Relaxed structures from a DFT study of Y in place of Hf paired with a vacancy of O at the 180° domain wall on (100) in polar orthorhombic (Pca21) Hf0.5Zr0.5O2

They can include metastable forms and reference structures, such as a clean host or a free molecule. Learned potentials proposed many of the starting structures, and made any amorphous part.

The defect with the wall at one place (Hf31O127YZr32, charge +1), relaxed in r2SCAN+rVV10:
191
Lattice="5.0629 5.039 0 -5.0629 5.039 0 0.1845 -0.3159 42.0486" pbc="T T T"
O -1.274 3.912 0.126
O 3.789 3.912 0.127
O -3.851 6.147 0.472
O 1.211 6.146 0.473
Hf -0.197 2.453 1.162
Hf -0.196 7.492 1.163
Zr -2.685 4.798 1.478
Zr 2.378 4.798 1.479
O -1.018 5.888 2.119
O 4.045 5.888 2.119
O 1.103 3.406 2.483
O 1.103 8.445 2.483
O -1.425 3.447 2.737
O -1.425 8.486 2.738
O -3.492 5.795 3.204
O 1.571 5.795 3.204
Hf -0.172 4.775 3.787
Hf -0.172 9.814 3.787
Zr 2.379 2.4 4.102
Zr 2.379 7.439 4.102
O -0.894 1.391 4.693
O -0.894 6.43 4.694
O 1.112 3.774 5.127
O 1.112 8.813 5.127
O -1.402 3.769 5.356
O 3.66 3.769 5.356
O -3.412 6.449 5.862
O 1.651 6.449 5.862
Hf -0.149 2.406 6.41
Hf -0.149 7.445 6.41
Zr -2.671 4.761 6.73
Zr 2.392 4.761 6.73
O -0.85 5.759 7.3
O 4.212 5.759 7.3
O 1.135 3.374 7.767
O 1.135 8.413 7.767
O -1.384 3.378 7.981
O -1.384 8.417 7.981
O -3.39 5.726 8.5
O 1.672 5.726 8.5
Hf -0.126 4.723 9.033
Hf -0.126 9.762 9.033
Zr 2.408 2.377 9.354
Zr 2.408 7.416 9.354
O -0.845 1.353 9.933
O -0.845 6.391 9.933
O 1.143 3.736 10.398
O 1.143 8.775 10.398
O -1.367 3.726 10.621
O 3.696 3.726 10.621
O -3.386 6.409 11.109
O 1.677 6.409 11.108
Hf -0.113 2.351 11.66
Hf -0.114 7.39 11.659
Zr -2.646 4.73 11.979
Zr 2.417 4.73 11.979
O -0.871 5.741 12.589
O 4.191 5.741 12.588
O 1.166 3.346 13.017
O 1.166 8.384 13.016
O -1.347 3.335 13.264
O -1.347 8.373 13.263
O -3.48 5.762 13.682
O 1.582 5.763 13.681
Hf -0.066 4.664 14.286
Hf -0.066 9.702 14.285
Zr 2.437 2.324 14.601
Zr 2.438 7.362 14.6
O -1.214 5.998 15.287
O 3.848 5.995 15.285
O -3.719 3.783 15.644
O 1.344 3.785 15.647
O -1.148 3.526 15.897
O -1.149 8.563 15.897
O 1.418 1.32 16.273
O 1.418 6.357 16.272
Zr -2.243 4.988 16.912
Zr 2.822 4.989 16.914
Hf 0.259 2.653 17.232
Hf 0.257 7.689 17.229
O -1.381 1.545 17.874
O -1.381 6.579 17.881
O -3.521 3.97 18.276
O 1.543 3.973 18.286
O -0.973 3.971 18.529
O 4.092 3.968 18.521
O 1.069 1.57 18.966
O 1.064 6.61 18.97
Zr -2.222 2.576 19.534
Zr -2.219 7.615 19.53
Hf -4.751 4.956 19.855
Hf 0.308 4.958 19.863
O 3.579 5.929 20.436
O -1.471 5.951 20.468
O -3.502 3.588 20.914
O 1.565 3.585 20.937
O -0.948 3.562 21.143
O -0.953 8.588 21.135
O 1.038 0.927 21.614
O 1.045 5.947 21.628
Zr 2.858 4.928 22.148
Zr -2.22 4.925 22.162
Hf 0.34 2.603 22.488
Hf 0.312 7.616 22.488
O -1.452 1.584 23.029
O -1.466 6.582 23.135
O -3.501 3.918 23.53
O 1.592 3.943 23.605
O 4.113 3.951 23.727
O -0.952 3.975 23.771
O 1.077 1.559 24.243
O 1.011 6.595 24.279
Zr -2.192 2.529 24.736
Zr -2.172 7.612 24.808
Hf -4.767 4.947 25.078
Hf 0.369 4.864 25.154
O 3.608 5.944 25.665
O -3.448 3.578 26.116
O -1.346 6.084 26.085
O 1.575 3.432 26.218
O -0.948 3.513 26.334
O -0.972 8.678 26.308
O 1.172 5.757 26.835
O 1.044 0.842 26.869
Zr -2.316 4.729 27.361
Zr 2.871 4.876 27.443
Y 0.322 7.517 27.628
Hf 0.325 2.542 27.749
O -1.435 1.525 28.323
O -3.51 3.926 28.86
O 1.546 3.87 28.863
O -0.971 3.976 28.927
O -1.041 8.686 29.046
O 1.124 1.467 29.429
O 1.063 6.504 29.505
Zr -2.252 2.531 30.061
Zr 2.704 2.594 30.254
Hf -4.791 4.837 30.372
Hf 0.296 4.906 30.389
O -1.502 5.892 30.77
O 3.544 5.852 30.893
O -3.547 3.51 31.445
O 1.503 3.555 31.523
O -0.992 3.519 31.614
O -0.989 8.593 31.699
O 1.036 0.896 32.044
O 0.986 5.9 32.138
Zr -2.251 4.875 32.685
Zr 2.814 4.92 32.751
Hf 0.293 7.576 33.045
Hf 0.285 2.537 33.058
O -1.511 1.561 33.537
O -1.537 6.582 33.493
O -3.505 3.91 34.061
O 1.551 3.896 34.093
O -0.965 3.896 34.265
O 4.094 3.883 34.297
O 1.005 1.503 34.727
O 1.014 6.557 34.748
Zr 2.832 2.51 35.345
Zr -2.226 2.527 35.355
Hf -4.755 4.863 35.669
Hf 0.314 4.866 35.666
O -1.493 5.855 36.163
O 3.57 5.864 36.17
O -3.499 3.498 36.695
O 1.566 3.491 36.697
O -0.948 3.505 36.918
O -0.949 8.543 36.925
O 1.058 0.847 37.341
O 1.055 5.881 37.346
Zr -2.219 4.872 37.98
Zr 2.843 4.869 37.98
Hf 0.335 2.493 38.292
Hf 0.333 7.531 38.292
O -1.413 1.48 38.83
O -1.414 6.519 38.83
O -3.476 3.829 39.311
O 1.586 3.829 39.314
O -0.941 3.863 39.564
O 4.122 3.862 39.567
O 1.183 1.378 39.912
O 1.182 6.418 39.914
Zr -2.219 2.478 40.6
Zr 2.843 2.478 40.602
Hf -4.705 4.822 40.915
Hf 0.359 4.822 40.916
O -1.044 1.132 41.56
O -1.045 6.171 41.56
O 1.438 3.36 41.923
O 1.438 8.399 41.922

The defect with the wall at one place (Hf31O127YZr32, charge +1), relaxed in r2SCAN+rVV10:
191
Lattice="5.0629 5.039 0 -5.0629 5.039 0 0.1845 -0.3159 42.0486" pbc="T T T"
O -1.291 3.87 0.128
O 3.772 3.87 0.128
O -3.87 6.113 0.476
O 1.193 6.113 0.476
Hf -0.195 2.435 1.138
Hf -0.195 7.475 1.137
Zr -2.685 4.79 1.441
Zr 2.378 4.79 1.442
O -1.036 5.896 2.133
O 4.028 5.894 2.131
O 1.089 3.428 2.482
O 1.089 8.467 2.481
O -1.432 3.454 2.74
O -1.432 8.492 2.74
O -3.5 5.819 3.207
O 1.561 5.82 3.208
Hf -0.193 4.816 3.757
Hf 4.872 4.814 3.757
Zr 2.358 2.433 4.068
Zr 2.357 7.475 4.07
O -0.91 1.435 4.699
O -0.917 6.468 4.708
O 1.089 3.819 5.128
O 1.092 8.86 5.127
O -1.427 3.832 5.353
O 3.634 3.831 5.35
O -3.445 6.511 5.87
O 1.622 6.506 5.868
Hf -0.175 2.477 6.376
Hf -0.17 7.52 6.38
Zr -2.697 4.832 6.705
Zr 2.351 4.812 6.693
O -0.886 5.859 7.328
O 4.144 5.85 7.306
O 1.096 3.457 7.778
O 1.1 8.511 7.773
O -1.408 3.47 7.96
O -1.414 8.474 7.967
O -3.412 5.826 8.51
O 1.624 5.817 8.497
Hf -0.18 4.832 9.002
Hf 4.884 4.85 8.982
Zr 2.355 2.5 9.34
Zr 2.408 7.491 9.305
O -0.762 1.536 9.903
O -1.004 6.359 10.073
O 1.085 3.896 10.432
O 1.107 8.923 10.389
O 3.626 3.937 10.529
O -1.438 3.842 10.608
O 1.798 6.542 11.069
O 1.668 1.584 11.183
Hf -0.142 2.566 11.648
Y -0.1 7.552 11.676
Zr -2.798 4.83 11.851
Zr 2.418 4.858 11.955
O -0.906 0.946 12.608
O 1.128 3.532 13.098
O 1.189 8.635 13.089
O -1.335 3.909 13.172
O 3.668 3.589 13.274
O 1.449 6.017 13.607
O -3.328 5.927 13.696
Hf 4.968 4.924 14.299
Hf -0.024 4.845 14.459
Zr 2.407 2.537 14.619
Zr -2.635 2.583 14.59
O -0.837 6.586 15.041
O -0.809 1.604 15.134
O -3.879 3.932 15.657
O 1.191 3.92 15.737
O -1.356 3.897 15.887
O 3.729 3.935 15.863
O 1.694 6.58 16.279
O 1.693 1.559 16.381
Hf -0.09 7.622 16.906
Hf -0.105 2.554 16.969
Zr -2.632 4.919 17.266
Zr 2.446 4.913 17.288
O -0.782 5.918 17.74
O -0.805 0.876 17.791
O 1.17 3.535 18.31
O 1.163 8.567 18.274
O -1.347 3.562 18.494
O 3.717 3.551 18.479
O -3.333 5.894 19.012
O 1.725 5.916 18.988
Hf -0.094 4.924 19.559
Hf 4.969 4.911 19.569
Zr -2.62 2.572 19.899
Zr 2.438 2.568 19.897
O -0.788 1.572 20.413
O -0.786 6.617 20.405
O -3.884 3.96 20.913
O 1.177 3.97 20.915
O -1.34 3.946 21.112
O 3.723 3.944 21.109
O 1.726 1.607 21.633
O 1.726 6.642 21.628
Hf -0.084 2.604 22.191
Hf -0.083 7.64 22.191
Zr -2.614 4.947 22.518
Zr 2.448 4.945 22.518
O -0.796 5.962 23.05
O -0.797 0.924 23.052
O 1.183 3.576 23.54
O 1.183 8.615 23.537
O -1.33 3.596 23.753
O 3.733 3.595 23.751
O -3.347 5.947 24.236
O 1.714 5.948 24.234
Hf -0.079 4.966 24.818
Hf 4.984 4.967 24.817
Zr -2.614 2.589 25.142
Zr 2.449 2.589 25.142
O -0.839 1.58 25.708
O -0.839 6.619 25.708
O -3.868 3.975 26.154
O 1.195 3.975 26.155
O -1.319 3.981 26.398
O 3.744 3.981 26.397
O 1.606 1.552 26.803
O 1.606 6.59 26.802
Hf -0.04 2.653 27.445
Hf -0.039 7.692 27.444
Zr -2.605 4.991 27.761
Zr 2.458 4.991 27.762
O -1.199 1.32 28.409
O -1.199 6.359 28.408
O 1.361 3.53 28.78
O 1.361 8.568 28.779
O -1.134 3.784 29.032
O 3.929 3.784 29.031
O -3.638 5.997 29.39
O 1.425 5.997 29.39
Zr -2.231 2.325 30.072
Zr -2.231 7.363 30.072
Hf 0.271 4.666 30.386
Hf 0.271 9.705 30.385
O -1.377 5.765 31
O 3.686 5.765 31
O 1.547 3.332 31.409
O 1.547 8.371 31.409
O -0.967 3.347 31.661
O -0.967 8.386 31.661
O 1.075 0.701 32.085
O 1.075 5.74 32.085
Zr -2.221 4.725 32.694
Zr 2.841 4.725 32.694
Hf 0.307 2.343 33.011
Hf 0.307 7.382 33.011
O -1.477 6.398 33.575
O 3.586 6.398 33.575
O -3.508 3.718 34.049
O 1.555 3.718 34.049
O -0.958 3.727 34.285
O 4.105 3.727 34.284
O 1.044 1.339 34.736
O 1.043 6.378 34.736
Zr -2.223 2.368 35.321
Zr -2.223 7.407 35.321
Hf -4.75 4.715 35.636
Hf 0.313 4.715 35.636
O -1.471 5.729 36.194
O 3.592 5.729 36.193
O -3.497 3.374 36.686
O 1.566 3.374 36.686
O -0.954 3.37 36.925
O -0.954 8.409 36.925
O 1.057 0.724 37.351
O 1.057 5.763 37.351
Zr -2.216 4.762 37.948
Zr 2.847 4.761 37.948
Hf 0.332 2.381 38.261
Hf 0.332 7.42 38.261
O -1.416 1.37 38.856
O -1.416 6.409 38.856
O -3.492 3.736 39.303
O 1.571 3.736 39.303
O -0.952 3.77 39.566
O 4.111 3.77 39.566
O 1.173 1.303 39.927
O 1.173 6.342 39.928
Zr -2.235 2.401 40.576
Zr 2.828 2.401 40.576
Hf -4.73 4.756 40.881
Hf 0.333 4.756 40.881
O -1.057 1.077 41.585
O -1.057 6.115 41.586
O 1.426 3.324 41.918
O 1.426 8.363 41.917

The defect with the wall at one place (Hf31O127YZr32, charge +1), relaxed in r2SCAN+rVV10:
191
Lattice="5.0629 5.039 0 -5.0629 5.039 0 0.1845 -0.3159 42.0486" pbc="T T T"
O -1.262 3.905 0.127
O 3.801 3.905 0.127
O -3.84 6.137 0.478
O 1.223 6.137 0.478
Hf -0.183 2.445 1.153
Hf -0.183 7.484 1.153
Zr -2.67 4.79 1.468
Zr 2.393 4.79 1.468
O -1.005 5.884 2.126
O 4.058 5.884 2.126
O 1.119 3.4 2.482
O 1.119 8.439 2.482
O -1.409 3.44 2.739
O -1.409 8.479 2.739
O -3.476 5.787 3.209
O 1.587 5.787 3.209
Hf -0.156 4.769 3.779
Hf -0.156 9.807 3.779
Zr 2.397 2.393 4.091
Zr 2.397 7.432 4.091
O -0.878 1.381 4.699
O -0.879 6.42 4.7
O 1.129 3.763 5.127
O 1.129 8.802 5.127
O -1.385 3.761 5.359
O 3.678 3.761 5.358
O -3.394 6.441 5.868
O 1.669 6.44 5.868
Hf -0.131 2.397 6.403
Hf -0.131 7.436 6.403
Zr -2.653 4.752 6.722
Zr 2.41 4.752 6.721
O -0.832 5.751 7.307
O 4.23 5.751 7.306
O 1.153 3.367 7.77
O 1.153 8.406 7.768
O -1.365 3.368 7.984
O -1.365 8.406 7.984
O -3.371 5.717 8.507
O 1.691 5.716 8.506
Hf -0.106 4.715 9.026
Hf -0.107 9.754 9.026
Zr 2.426 2.369 9.347
Zr 2.428 7.406 9.346
O -0.825 1.343 9.938
O -0.829 6.378 9.943
O 1.162 3.725 10.404
O 1.162 8.762 10.398
O -1.347 3.718 10.624
O 3.715 3.719 10.623
O -3.366 6.401 11.118
O 1.697 6.397 11.116
Hf -0.094 2.341 11.654
Hf -0.094 7.379 11.652
Zr -2.626 4.72 11.971
Zr 2.436 4.718 11.975
O -0.853 5.737 12.608
O 4.214 5.732 12.593
O 1.186 3.334 13.03
O 1.189 8.373 13.011
O -1.327 3.325 13.266
O -1.327 8.361 13.262
O -3.447 5.745 13.695
O 1.602 5.75 13.693
Hf -0.052 4.656 14.284
Hf -0.042 9.686 14.275
Zr 2.462 2.313 14.598
Zr 2.461 7.352 14.594
O -1.17 5.998 15.33
O 3.874 5.974 15.287
O -3.705 3.77 15.633
O 1.366 3.786 15.66
O -1.129 3.507 15.902
O -1.138 8.534 15.894
O 1.457 1.331 16.281
O 1.467 6.359 16.292
Zr -2.235 4.968 16.914
Zr 2.854 4.971 16.896
Hf 0.298 2.663 17.236
Hf 0.257 7.652 17.225
O -1.306 1.506 17.882
O -1.355 6.519 17.99
O -3.533 3.951 18.233
O 1.563 3.984 18.321
O -0.974 3.974 18.524
O 4.088 3.952 18.489
O 1.135 1.568 18.957
O 1.064 6.599 18.979
Zr -2.211 2.55 19.482
Zr -2.188 7.634 19.563
Hf -4.8 5.007 19.808
Hf 0.338 4.919 19.892
O 3.625 6.011 20.456
O -3.481 3.628 20.835
O 1.539 3.485 20.944
O -1.335 6.142 20.867
O -0.978 3.564 21.084
O -1.001 8.731 21.06
O 1.18 5.823 21.546
O 1.044 0.899 21.596
Zr -2.347 4.769 22.104
Zr 2.847 4.917 22.194
Y 0.292 7.555 22.363
Hf 0.297 2.581 22.486
O -1.446 1.556 23.083
O 1.516 3.905 23.598
O -3.539 3.96 23.596
O -1 4.015 23.673
O -1.068 8.721 23.793
O 1.107 1.5 24.165
O 1.04 6.535 24.238
Zr -2.277 2.569 24.805
Zr 2.678 2.629 24.997
Hf -4.817 4.876 25.113
Hf 0.27 4.944 25.131
O -1.526 5.929 25.517
O 3.518 5.889 25.639
O -3.573 3.549 26.186
O 1.479 3.594 26.265
O -1.016 3.554 26.355
O -1.012 8.63 26.44
O 1.009 0.934 26.788
O 0.959 5.938 26.882
Zr -2.273 4.912 27.428
Zr 2.792 4.957 27.493
Hf 0.261 2.576 27.801
Hf 0.267 7.616 27.788
O -1.568 6.626 28.231
O -1.543 1.605 28.274
O -3.528 3.948 28.807
O 1.528 3.934 28.84
O -0.987 3.939 28.999
O 4.073 3.925 29.032
O 0.968 1.545 29.481
O 0.976 6.6 29.502
Zr 2.81 2.547 30.084
Zr -2.249 2.564 30.093
Hf -4.782 4.9 30.416
Hf 0.287 4.903 30.412
O -1.542 5.876 30.889
O 3.522 5.885 30.896
O -3.524 3.527 31.447
O 1.541 3.519 31.449
O -0.971 3.531 31.637
O -0.973 8.569 31.645
O 0.996 0.862 32.122
O 0.993 5.897 32.126
Zr -2.24 4.89 32.712
Zr 2.822 4.888 32.712
Hf 0.298 2.541 33.038
Hf 0.296 7.579 33.038
O -1.516 1.549 33.528
O -1.517 6.588 33.528
O -3.506 3.896 34.072
O 1.557 3.896 34.075
O -0.962 3.892 34.273
O 4.1 3.89 34.277
O 1.014 1.512 34.744
O 1.013 6.551 34.746
Zr -2.221 2.51 35.338
Zr 2.841 2.51 35.34
Hf -4.744 4.862 35.657
Hf 0.319 4.862 35.657
O -1.486 5.854 36.172
O 3.577 5.854 36.172
O -3.49 3.494 36.694
O 1.573 3.494 36.694
O -0.94 3.497 36.919
O -0.941 8.536 36.92
O 1.064 0.838 37.347
O 1.064 5.877 37.348
Zr -2.21 4.865 37.968
Zr 2.853 4.865 37.969
Hf 0.343 2.489 38.281
Hf 0.343 7.528 38.281
O -1.403 1.474 38.833
O -1.403 6.512 38.833
O -3.466 3.821 39.311
O 1.597 3.821 39.312
O -0.931 3.858 39.565
O 4.132 3.858 39.566
O 1.192 1.374 39.918
O 1.192 6.413 39.918
Zr -2.207 2.47 40.591
Zr 2.856 2.47 40.591
Hf -4.693 4.814 40.906
Hf 0.37 4.814 40.905
O -1.034 1.124 41.565
O -1.034 6.163 41.565
O 1.45 3.354 41.922
O 1.45 8.393 41.922

The defect with the wall at one place (Hf31O127YZr32, charge +1), relaxed in r2SCAN+rVV10:
191
Lattice="5.0629 5.039 0 -5.0629 5.039 0 0.1845 -0.3159 42.0486" pbc="T T T"
O -1.267 3.898 0.131
O 3.796 3.898 0.131
O -3.842 6.146 0.465
O 1.221 6.146 0.465
Hf -0.166 2.467 1.158
Hf -0.166 7.507 1.158
Zr -2.657 4.824 1.461
Zr 2.406 4.824 1.461
O -0.998 5.918 2.128
O 4.065 5.918 2.128
O 1.126 3.451 2.481
O 1.126 8.49 2.481
O -1.396 3.484 2.744
O -1.396 8.523 2.744
O -3.464 5.848 3.203
O 1.598 5.848 3.203
Hf -0.149 4.834 3.778
Hf -0.149 9.873 3.778
Zr 2.404 2.456 4.092
Zr 2.404 7.495 4.092
O -0.862 1.457 4.7
O -0.863 6.496 4.7
O 1.143 3.844 5.128
O 1.143 8.883 5.127
O -1.376 3.844 5.358
O 3.687 3.844 5.358
O -3.384 6.529 5.873
O 1.679 6.528 5.873
Hf -0.116 2.497 6.403
Hf -0.116 7.536 6.402
Zr -2.637 4.845 6.723
Zr 2.426 4.845 6.723
O -0.819 0.817 7.305
O -0.819 5.856 7.306
O 1.162 3.48 7.775
O 1.162 8.519 7.774
O -1.352 3.48 7.983
O -1.352 8.518 7.983
O -3.346 5.834 8.516
O 1.717 5.834 8.516
Hf -0.096 4.849 9.025
Hf 4.967 4.849 9.025
Zr 2.441 2.495 9.352
Zr 2.442 7.533 9.351
O -0.791 1.496 9.932
O -0.794 6.532 9.934
O -3.882 3.875 10.406
O 1.18 3.875 10.41
O -1.335 3.875 10.612
O 3.728 3.875 10.611
O -3.331 6.566 11.148
O 1.732 6.564 11.145
Hf -0.075 7.56 11.65
Hf -0.076 2.519 11.652
Zr -2.606 4.867 11.974
Zr 2.457 4.866 11.976
O -0.789 0.847 12.569
O -0.79 5.892 12.578
O 1.194 3.502 13.042
O 1.195 8.545 13.032
O -1.316 3.508 13.246
O -1.316 8.54 13.251
O -3.324 5.863 13.762
O 1.731 5.864 13.755
Hf -0.063 4.879 14.274
Hf 5.003 4.877 14.279
Zr 2.472 2.508 14.603
Zr 2.47 7.55 14.599
O -0.798 1.493 15.231
O -0.823 6.505 15.263
O -3.844 3.889 15.645
O 1.22 3.896 15.665
O -1.294 3.896 15.886
O 3.772 3.891 15.88
O 1.677 6.53 16.331
O 1.671 1.5 16.361
Hf -0.022 2.568 16.902
Hf -0.019 7.592 16.911
Zr -2.558 4.91 17.231
Zr 2.481 4.887 17.216
O -1.075 1.178 17.957
O -1.087 6.235 18.049
O 1.352 8.509 18.236
O 1.367 3.433 18.311
O -1.135 3.706 18.506
O 3.916 3.697 18.481
O 1.478 5.883 18.863
O -3.484 5.865 18.962
Zr -2.223 2.239 19.489
Zr -2.194 7.309 19.569
Hf 0.202 9.71 19.787
Hf 0.29 4.577 19.865
O 3.726 5.789 20.529
O 1.545 8.34 20.816
O 1.5 3.175 20.908
O -1.289 5.867 20.92
O -1.007 3.281 21.081
O -1.03 8.444 21.061
O 1.205 5.565 21.462
O -4.018 5.648 21.59
Zr -2.383 4.482 22.083
Zr 2.83 4.657 22.183
Y 0.26 7.247 22.359
Hf 0.27 2.278 22.469
O 3.599 6.316 23.106
O 1.484 3.642 23.566
O -3.571 3.694 23.583
O -1.029 3.755 23.669
O -1.089 8.468 23.791
O 1.088 1.246 24.159
O 1.035 6.268 24.217
Zr -2.304 2.34 24.803
Zr 2.644 2.397 24.989
Hf 0.237 4.699 25.12
Hf 0.214 9.677 25.101
O -1.544 5.706 25.503
O 3.502 5.671 25.647
O 1.464 8.373 26.177
O 1.454 3.382 26.255
O -1.046 3.339 26.354
O -1.044 8.413 26.435
O 0.989 0.728 26.78
O 0.929 5.731 26.87
Zr -2.297 4.719 27.419
Zr 2.769 4.762 27.483
Hf 0.237 2.374 27.796
Hf 0.244 7.413 27.78
O -1.593 6.432 28.228
O 3.496 6.45 28.275
O 1.501 3.749 28.832
O -3.553 3.764 28.797
O 4.052 3.742 29.027
O -1.008 3.754 28.996
O 0.951 1.366 29.477
O 0.959 6.422 29.497
Zr -2.276 2.4 30.087
Zr -2.28 7.423 30.079
Hf -4.808 4.731 30.412
Hf 0.262 4.734 30.407
O -1.56 5.719 30.885
O 3.504 5.728 30.893
O 1.521 3.369 31.445
O 1.518 8.415 31.443
O -0.996 3.38 31.636
O -0.998 8.419 31.644
O 0.971 0.718 32.117
O 0.967 5.753 32.121
Zr -2.259 4.76 32.706
Zr 2.804 4.757 32.707
Hf 0.279 2.404 33.034
Hf 0.277 7.442 33.034
O -1.539 6.461 33.527
O 3.525 6.461 33.528
O -3.528 3.776 34.067
O 1.535 3.776 34.07
O -0.979 3.773 34.272
O 4.084 3.772 34.276
O 1 1.398 34.742
O 0.999 6.438 34.744
Zr -2.244 2.41 35.335
Zr 2.819 2.41 35.337
Hf -4.765 4.758 35.656
Hf 0.298 4.757 35.656
O -1.499 5.763 36.172
O 3.564 5.763 36.172
O -3.506 3.408 36.692
O 1.557 3.408 36.693
O -0.961 3.411 36.921
O -0.961 8.45 36.922
O 1.044 0.759 37.347
O 1.043 5.797 37.347
Zr -2.223 4.797 37.967
Zr 2.84 4.798 37.968
Hf 0.329 2.419 38.28
Hf 0.329 7.458 38.28
O -1.419 1.408 38.843
O -1.419 6.446 38.843
O -3.486 3.771 39.307
O 1.577 3.771 39.307
O -0.945 3.802 39.569
O 4.118 3.802 39.569
O 1.181 1.334 39.918
O 1.181 6.373 39.918
Zr -2.226 2.431 40.598
Zr 2.836 2.43 40.598
Hf -4.715 4.787 40.901
Hf 0.348 4.787 40.901
O -1.038 1.11 41.58
O -1.038 6.149 41.58
O 1.449 3.356 41.92
O 1.449 8.395 41.92

The defect with the wall at one place (Hf31O127YZr32, charge +1), relaxed in r2SCAN+rVV10:
191
Lattice="5.0629 5.039 0 -5.0629 5.039 0 0.1845 -0.3159 42.0486" pbc="T T T"
O -1.284 3.889 0.127
O 3.779 3.888 0.127
O -3.857 6.131 0.464
O 1.206 6.131 0.464
Hf -0.186 2.448 1.151
Hf -0.186 7.487 1.151
Zr -2.672 4.802 1.458
Zr 2.391 4.802 1.458
O -1.008 5.891 2.13
O 4.055 5.891 2.13
O 1.121 3.414 2.475
O 1.121 8.453 2.475
O -1.404 3.452 2.74
O -1.404 8.491 2.74
O -3.471 5.807 3.205
O 1.592 5.807 3.205
Hf -0.146 4.783 3.776
Hf -0.146 9.822 3.776
Zr 2.413 2.406 4.088
Zr 2.413 7.445 4.089
O -0.858 1.401 4.704
O -0.858 6.44 4.704
O 1.152 3.785 5.125
O 1.152 8.824 5.125
O -1.362 3.784 5.359
O 3.701 3.784 5.359
O -3.367 6.464 5.875
O 1.695 6.465 5.875
Hf -0.1 2.428 6.402
Hf -0.1 7.467 6.402
Zr -2.617 4.78 6.723
Zr 2.446 4.78 6.723
O -0.792 5.78 7.31
O 4.271 5.78 7.31
O 1.19 3.401 7.774
O 1.19 8.441 7.775
O -1.326 3.401 7.983
O -1.327 8.44 7.983
O -3.316 5.75 8.523
O 1.747 5.75 8.523
Hf -0.062 4.756 9.026
Hf -0.062 9.795 9.026
Zr 2.48 2.407 9.354
Zr 2.48 7.445 9.353
O -0.752 1.403 9.935
O -0.751 6.441 9.935
O 1.22 3.776 10.414
O 1.22 8.815 10.414
O -1.293 3.777 10.612
O 3.77 3.776 10.611
O -3.276 6.464 11.16
O 1.787 6.464 11.159
Hf -0.03 2.408 11.653
Hf -0.03 7.449 11.652
Zr -2.555 4.758 11.979
Zr 2.509 4.76 11.981
O -0.715 0.718 12.567
O -0.719 5.761 12.568
O 1.252 3.381 13.046
O 1.251 8.42 13.047
O -1.263 3.38 13.24
O -1.263 8.417 13.243
O -3.247 5.727 13.792
O 1.812 5.73 13.787
Hf 0.001 4.739 14.273
Hf 0.003 9.776 14.281
Zr 2.544 2.384 14.605
Zr 2.539 7.429 14.609
O -0.693 1.379 15.207
O -0.7 6.412 15.213
O -3.777 3.759 15.679
O 1.28 3.751 15.672
O -1.23 3.77 15.874
O 3.84 3.761 15.872
O -3.227 6.439 16.426
O 1.834 6.432 16.403
Hf 0.031 2.4 16.901
Hf 0.038 7.432 16.907
Zr 2.548 4.721 17.221
Zr -2.482 4.755 17.248
O -0.712 0.752 17.884
O -0.677 5.787 17.898
O 1.314 3.349 18.3
O 1.331 8.403 18.299
O -1.175 3.384 18.481
O -1.201 8.376 18.499
O 1.851 5.692 18.986
O -3.204 5.734 19.082
Hf 0.051 9.775 19.511
Hf 0.063 4.715 19.557
Zr 2.664 7.355 19.813
Zr 2.588 2.395 19.89
O -0.534 1.279 20.639
O -0.894 6.122 20.752
O 1.31 3.712 20.922
O -3.656 3.792 20.872
O 3.87 3.786 21.036
O -1.145 3.596 21.075
O 1.792 6.363 21.413
O -3.038 6.627 21.936
Zr -2.375 4.758 22.162
Zr 2.671 4.831 22.322
Y 0.174 7.521 22.278
Hf 0.153 2.434 22.391
O -1.394 1.329 23.203
O -3.636 3.948 23.555
O -1.083 3.86 23.641
O 1.387 3.854 23.585
O -1.161 8.618 23.794
O 0.958 6.414 24.099
O 0.878 1.481 24.241
Zr -2.385 2.485 24.775
Zr 2.533 2.525 24.942
Hf 5.149 4.829 25.084
Hf 0.161 4.863 25.114
O -1.65 5.831 25.429
O 3.346 5.813 25.669
O 1.362 8.501 26.135
O 1.361 3.508 26.246
O -1.138 3.477 26.328
O -1.148 8.548 26.425
O 0.879 0.833 26.797
O 0.818 5.867 26.833
Zr -2.404 4.829 27.4
Zr 2.669 4.87 27.48
Hf 0.141 2.494 27.781
Hf 0.142 7.545 27.753
O -1.69 6.541 28.196
O 3.406 6.561 28.265
O -3.644 3.868 28.78
O 1.405 3.854 28.823
O 3.958 3.844 29.019
O -1.104 3.862 28.982
O 0.859 1.472 29.468
O 0.867 6.52 29.468
Zr -2.361 2.489 30.07
Zr 2.696 2.471 30.064
Hf -4.89 4.827 30.399
Hf 0.179 4.83 30.391
O -1.642 5.809 30.87
O 3.421 5.817 30.881
O 1.442 3.455 31.433
O 1.437 8.501 31.427
O -1.073 3.464 31.624
O -1.074 8.502 31.635
O 0.899 0.798 32.105
O 0.896 5.835 32.104
Zr -2.334 4.831 32.694
Zr 2.728 4.829 32.695
Hf 0.208 2.481 33.022
Hf 0.206 7.518 33.022
O -1.603 6.525 33.515
O 3.462 6.526 33.517
O -3.591 3.837 34.056
O 1.471 3.838 34.06
O -1.045 3.835 34.266
O 4.018 3.833 34.27
O 0.937 1.456 34.729
O 0.937 6.495 34.73
Zr -2.301 2.457 35.324
Zr 2.762 2.457 35.326
Hf -4.819 4.809 35.645
Hf 0.244 4.809 35.646
O -1.552 5.811 36.164
O 3.511 5.811 36.165
O -3.557 3.452 36.682
O 1.506 3.451 36.684
O -1.008 3.453 36.916
O -1.008 8.492 36.918
O 1.003 0.798 37.335
O 1.002 5.836 37.336
Zr -2.27 4.83 37.96
Zr 2.793 4.83 37.961
Hf 0.289 2.453 38.272
Hf 0.289 7.492 38.272
O -1.449 1.43 38.835
O -1.449 6.469 38.835
O -3.516 3.785 39.302
O 1.547 3.785 39.303
O -0.978 3.822 39.567
O 4.085 3.821 39.567
O 1.152 1.344 39.908
O 1.152 6.383 39.908
Zr -2.249 2.435 40.59
Zr 2.814 2.435 40.59
Hf -4.733 4.789 40.897
Hf 0.33 4.789 40.897
O -1.061 1.107 41.575
O -1.061 6.145 41.575
O 1.427 3.348 41.915
O 1.427 8.387 41.915
